Relaxed point defects in TeZr3O8 (P-1)

Each is one defect in a periodic cell, named by the atoms that it adds and removes. Nearby atoms may have rearranged, and its site needn't be the most stable one. Unless it was free, the lattice is the bulk crystal's, which may come from another functional.

One Zr vacancy (O64Te8Zr23), relaxed in r2SCAN:
95
Lattice="-0.0181 -10.6444 0.0324 -6.7872 5.2861 7.9867 -7.2527 -15.9541 -7.9283" pbc="T T T"
O -7.167 -24.934 -7.719
Te -7.521 -15.567 -6.112
Te -7.595 -20.972 -6.023
O -5.556 -12.1 -5.878
O -5.514 -17.394 -5.809
O -8.774 -22.054 -4.932
O -8.785 -16.707 -4.881
O -7.497 -14.112 -4.852
O -7.493 -19.475 -4.796
Zr -5.367 -18.789 -4.264
Zr -5.275 -13.512 -4.264
O -10.405 -19.878 -3.993
O -3.853 -17.335 -3.906
O -10.508 -14.58 -3.947
O -4.085 -11.873 -3.836
Zr -8.939 -18.371 -3.591
Zr -8.965 -13.106 -3.606
O -6.82 -17.752 -3.075
O -6.828 -12.418 -3.136
O -5.628 -15.138 -2.873
O -5.582 -9.773 -2.88
Zr -3.553 -15.731 -2.28
Zr -3.443 -10.488 -2.284
Zr -10.554 -21.022 -2.177
Zr -10.581 -15.728 -2.175
O -8.754 -14.539 -2.113
O -8.727 -19.851 -2.021
O -9.218 -11.987 -1.867
Te -6.704 -10.937 -1.873
O -2.405 -6.789 -1.898
O -9.304 -17.322 -1.835
Te -6.757 -16.25 -1.722
O -2.196 -11.936 -1.657
O -5.055 -11.663 -1.155
O -12.077 -16.887 -1.084
O -11.983 -11.574 -1.099
O -5.011 -6.238 -1.143
O -3.811 -14.259 -0.839
O -3.853 -9.023 -0.798
O -10.916 -19.625 -0.706
O -10.821 -14.347 -0.695
Zr -1.906 -8.15 -0.354
Zr -1.85 -2.787 -0.417
Zr -8.858 -13.479 -0.291
O -13.652 -14.701 -0.221
O -6.753 -14.388 -0.218
Zr -8.877 -8.16 -0.233
O -0.346 -6.596 -0.231
O -7.16 -7.082 -0.005
O -0.108 -1.626 -0.034
O -6.572 -9.563 0.229
Zr -5.206 -13.194 0.335
Zr -12.231 -18.468 0.367
Zr -12.139 -13.177 0.392
O -7.351 -12.075 0.408
Zr -5.163 -7.889 0.367
O -10.199 -12.332 0.802
O -10.151 -6.988 0.832
O -3.162 -6.954 0.821
O -3.208 -1.747 0.897
O -9.023 -14.953 1.236
O -8.948 -9.813 1.152
O -2.038 -9.746 1.191
O -1.993 -4.325 1.198
Te -7.24 -10.624 1.709
O -11.846 -9.338 1.91
O -4.568 -9.197 1.889
O -11.884 -14.671 1.99
Te -7.388 -5.037 1.988
O -4.846 -3.854 1.989
O -5.575 -11.748 2.11
O -5.343 -6.729 2.155
Zr -3.471 -0.229 2.244
Zr -10.503 -10.867 2.302
Zr -3.557 -5.567 2.291
Zr -10.531 -5.622 2.352
O -8.432 -11.585 2.879
O -6.923 -9.294 2.968
O -8.538 -6.014 3.069
O -7.204 -3.5 3.213
Zr -5.224 -8.259 3.671
Zr -5.192 -2.881 3.815
O -10.298 -9.43 3.942
O -10.202 -3.937 3.935
O -3.638 -6.693 4.081
O -3.751 -1.385 4.067
Zr -8.725 -2.464 4.366
O -6.411 -7.159 4.932
O -6.71 -1.577 5.005
O -5.311 -4.435 5.091
O -5.397 0.85 5.189
O -8.468 -3.944 5.85
O -8.219 0.864 6.04
Te -6.548 -5.817 6.212
Te -6.565 -0.135 6.336
